Relaxed structures: I4/mmm K2MgH4(001) on Fd-3m Si(100)

5 cells of K2MgH4(001) on 5 of Si(100), with [210] along [01-3]; the film is strained by −3.7% and −3.7% in the plane and +1.7% along its normal. The learned potential PET-MAD placed the film on the substrate, for up to three pairs of terminations. DFT then relaxed up to 6 Å on each side of the interface, with the rest of the substrate held and the rest of the film rigid, and the same atoms of each slab alone.

The interface (70 H, 30 K, 15 Mg and 85 Si atoms), relaxed in r2SCAN+rVV10:
200
Lattice="3.8403 7.6806 0 -7.6806 3.8403 0 0 0 57.6" pbc="T T F"
H -1.918 1.659 6.95
H -5.758 5.5 6.95
H -1.918 5.5 6.95
H 1.923 5.5 6.95
H -1.918 9.34 6.95
H -5.766 3.691 8.099
H -1.926 3.691 8.099
H -5.766 7.531 8.099
H -1.926 7.531 8.099
H 1.915 7.531 8.099
Si -1.92 2.223 8.323
Si -5.761 6.063 8.323
Si -1.92 6.063 8.323
Si 1.92 6.063 8.323
Si -1.92 9.904 8.323
Si -0.001 1.895 9.614
Si -3.842 5.736 9.614
Si -0.001 5.736 9.614
Si -3.842 9.576 9.614
Si -0.001 9.576 9.614
Si -3.84 3.818 10.971
Si 0 3.818 10.971
Si -3.84 7.658 10.971
Si 0 7.658 10.971
Si -3.84 11.498 10.971
Si -5.761 3.842 12.327
Si -1.921 3.842 12.327
Si 1.92 3.842 12.327
Si -1.921 7.683 12.327
Si 1.92 7.683 12.327
Si -1.92 1.92 13.681
Si -5.76 5.76 13.681
Si -1.92 5.76 13.681
Si 1.92 5.76 13.681
Si -1.92 9.601 13.681
Si -3.84 1.92 15.039
Si 0 1.92 15.039
Si -3.84 5.76 15.039
Si 0 5.76 15.039
Si -3.84 9.601 15.039
Si 0 0 16.397
Si -3.84 3.84 16.397
Si 0 3.84 16.397
Si -3.84 7.681 16.397
Si 0 7.681 16.397
Si -5.76 3.84 17.755
Si -1.92 3.84 17.755
Si 1.92 3.84 17.755
Si -1.92 7.681 17.755
Si 1.92 7.681 17.755
Si -1.92 1.92 19.113
Si -5.76 5.76 19.113
Si -1.92 5.76 19.113
Si 1.92 5.76 19.113
Si -1.92 9.601 19.113
Si -3.84 1.92 20.47
Si 0 1.92 20.47
Si -3.84 5.76 20.47
Si 0 5.76 20.47
Si -3.84 9.601 20.47
Si 0 0 21.828
Si -3.84 3.84 21.828
Si 0 3.84 21.828
Si -3.84 7.681 21.828
Si 0 7.681 21.828
Si -5.76 3.84 23.186
Si -1.92 3.84 23.186
Si 1.92 3.84 23.186
Si -1.92 7.681 23.186
Si 1.92 7.681 23.186
Si -1.92 1.92 24.544
Si -5.76 5.76 24.544
Si -1.92 5.76 24.544
Si 1.92 5.76 24.544
Si -1.92 9.601 24.544
Si -0.007 1.847 25.887
Si -3.849 1.989 25.898
Si 0.009 5.841 25.886
Si -3.834 9.531 25.896
Si -3.838 5.766 25.958
Si 0 3.844 27.107
Si 0.012 7.787 27.279
Si -3.864 11.416 27.267
Si -3.852 3.86 27.355
Si -3.826 7.671 27.365
Si -1.83 3.774 28.6
Si 1.834 3.948 28.607
Si -5.8 3.705 28.704
Si 1.92 7.699 28.666
Si -1.892 7.863 28.738
Si -6.718 5.759 29.328
Si -0.968 5.812 29.344
Si -1.263 1.92 29.935
Si 1.266 5.801 29.941
Si -2.086 9.641 30.317
H -0.597 9.716 30.689
K -5.214 4.809 32.849
K 3.104 6.334 32.845
K -2.784 1.689 32.938
K 0.172 4.001 32.851
K -2.131 7.05 32.851
H -2.525 4.428 33.027
H -4.815 7.42 33.041
H -0.147 1.279 33.135
H 0.502 6.768 33.127
H -4.098 3.212 34.915
H -3.223 8.66 34.92
Mg -0.179 1.318 35.032
H -6.687 3.585 35.018
Mg -2.51 4.401 34.99
Mg 0.546 6.711 35.027
Mg -4.809 7.475 34.986
H -0.626 8.294 35.016
H -1.369 2.857 35.053
H 1.729 5.178 35.051
H -0.989 5.564 35.085
H -3.657 5.936 35.058
H -6.328 6.307 35.096
H 2.099 7.861 35.101
Mg -1.744 9.777 35.32
K 0.184 4.018 37.005
K -2.132 7.025 37.048
K -4.487 10.169 37.047
H -0.172 1.311 37.088
K -2.828 1.707 37.052
H -2.542 4.367 37.06
K -5.181 4.853 37.051
H 0.538 6.724 37.085
H -4.769 7.511 37.06
H -1.736 9.779 37.2
K -0.198 1.332 39.906
H -2.886 1.715 39.879
H 0.186 4.019 39.879
K -2.502 4.404 39.906
H -5.19 4.788 39.879
K 0.57 6.708 39.906
H -2.118 7.092 39.879
K -4.806 7.476 39.906
K -1.734 9.78 39.906
H -4.422 10.164 39.879
Mg -2.886 1.714 41.908
H -1.35 2.865 41.907
H -4.038 3.25 41.908
H -6.726 3.633 41.907
Mg 0.186 4.018 41.908
Mg -5.191 4.786 41.908
H 1.722 5.169 41.907
H -0.966 5.554 41.908
H -3.654 5.937 41.907
H -6.342 6.322 41.908
Mg -2.118 7.09 41.908
H 2.106 7.858 41.908
H -0.582 8.241 41.907
H -3.27 8.626 41.908
Mg -4.423 10.162 41.908
K -0.199 1.331 43.91
H -2.887 1.715 43.938
H 0.185 4.019 43.938
K -2.503 4.403 43.91
H -5.191 4.787 43.938
K 0.569 6.707 43.91
H -2.119 7.091 43.938
K -4.807 7.476 43.91
K -1.735 9.78 43.91
H -4.423 10.164 43.938
H -0.2 1.33 46.679
K -2.89 1.712 46.725
K 0.182 4.016 46.725
H -2.504 4.402 46.679
K -5.195 4.784 46.725
H 0.568 6.707 46.679
K -2.122 7.088 46.725
H -4.808 7.475 46.679
H -1.736 9.779 46.679
K -4.427 10.161 46.725
Mg -0.201 1.327 48.71
H -1.35 2.865 48.694
H -4.041 3.247 48.691
H -6.726 3.634 48.694
Mg -2.506 4.399 48.71
H 1.723 5.17 48.694
H -0.969 5.551 48.691
H -3.654 5.938 48.694
H -6.345 6.319 48.691
Mg 0.567 6.703 48.71
Mg -4.81 7.471 48.71
H 2.103 7.855 48.691
H -0.582 8.242 48.694
H -3.273 8.623 48.691
Mg -1.737 9.775 48.71
H -0.204 1.324 50.711
K -2.89 1.709 50.705
K 0.182 4.013 50.705
H -2.508 4.396 50.711
K -5.194 4.781 50.705
H 0.564 6.7 50.711
K -2.122 7.085 50.705
H -4.812 7.468 50.711
H -1.74 9.773 50.711
K -4.426 10.157 50.705

The strained slab of I4/mmm K2MgH4(001) alone (60 H, 30 K and 15 Mg atoms), relaxed in r2SCAN+rVV10:
105
Lattice="3.8403 7.6806 0 -7.6806 3.8403 0 0 0 30.72" pbc="T T F"
H -0.165 1.355 6.529
K -2.852 1.739 6.55
H -2.469 4.427 6.529
H 0.602 6.731 6.528
K -2.085 7.115 6.55
H -4.773 7.5 6.529
H -1.701 9.805 6.528
K -4.389 10.188 6.549
K 0.219 4.042 6.55
K -5.157 4.813 6.55
Mg 0.603 6.732 8.55
Mg -1.701 9.805 8.549
Mg -0.165 1.355 8.551
H -1.317 2.892 8.552
H -4.005 3.276 8.552
H -6.693 3.66 8.552
Mg -2.469 4.428 8.55
H 1.756 5.196 8.551
H -0.933 5.58 8.552
H -3.621 5.964 8.551
H -6.309 6.348 8.551
Mg -4.773 7.501 8.55
H 2.139 7.885 8.551
H -0.549 8.269 8.551
H -3.237 8.652 8.551
K -2.855 1.741 10.539
K 0.219 4.045 10.539
K -5.158 4.811 10.54
K -2.085 7.118 10.54
K -4.389 10.189 10.54
H -0.165 1.356 10.572
H -2.469 4.428 10.572
H 0.603 6.733 10.571
H -4.773 7.501 10.571
H -1.701 9.805 10.571
H -2.856 1.737 13.322
H 0.216 4.042 13.322
H -5.16 4.81 13.322
H -2.088 7.114 13.322
H -4.392 10.186 13.322
K -0.168 1.354 13.35
K -2.472 4.426 13.35
K 0.6 6.73 13.35
K -4.776 7.498 13.35
K -1.704 9.802 13.35
Mg -2.857 1.736 15.352
H -1.32 2.887 15.351
H -4.008 3.272 15.352
H -6.696 3.655 15.351
Mg 0.216 4.04 15.352
Mg -5.161 4.808 15.352
H 1.752 5.191 15.351
H -0.936 5.576 15.352
H -3.624 5.959 15.351
H -6.312 6.344 15.352
Mg -2.088 7.112 15.352
H 2.136 7.88 15.352
H -0.552 8.263 15.351
H -3.24 8.648 15.352
Mg -4.393 10.184 15.352
K -0.169 1.353 17.354
H -2.857 1.737 17.382
H 0.215 4.041 17.382
K -2.473 4.425 17.354
H -5.161 4.809 17.382
K 0.599 6.729 17.354
H -2.089 7.113 17.382
K -4.777 7.497 17.354
K -1.705 9.802 17.354
H -4.393 10.185 17.382
H -0.17 1.352 20.123
H -2.474 4.424 20.123
H 0.598 6.729 20.123
H -4.778 7.497 20.123
H -1.706 9.801 20.123
K -2.861 1.734 20.169
K 0.212 4.038 20.169
K -5.165 4.806 20.169
K -2.093 7.111 20.169
K -4.397 10.183 20.169
H -1.32 2.888 22.138
H -4.011 3.269 22.134
H -6.696 3.656 22.138
H 1.753 5.192 22.138
H -0.939 5.573 22.134
H -3.624 5.96 22.138
H -6.316 6.341 22.134
H 2.133 7.877 22.134
H -0.552 8.264 22.138
H -3.243 8.645 22.134
Mg -0.171 1.349 22.154
Mg -2.476 4.421 22.154
Mg 0.597 6.725 22.154
Mg -4.78 7.493 22.154
Mg -1.708 9.797 22.154
K -2.86 1.731 24.149
K 0.212 4.035 24.149
K -5.164 4.803 24.149
K -2.092 7.107 24.149
K -4.396 10.179 24.149
H -0.174 1.346 24.155
H -2.478 4.418 24.155
H 0.594 6.722 24.155
H -4.782 7.49 24.155
H -1.71 9.794 24.155
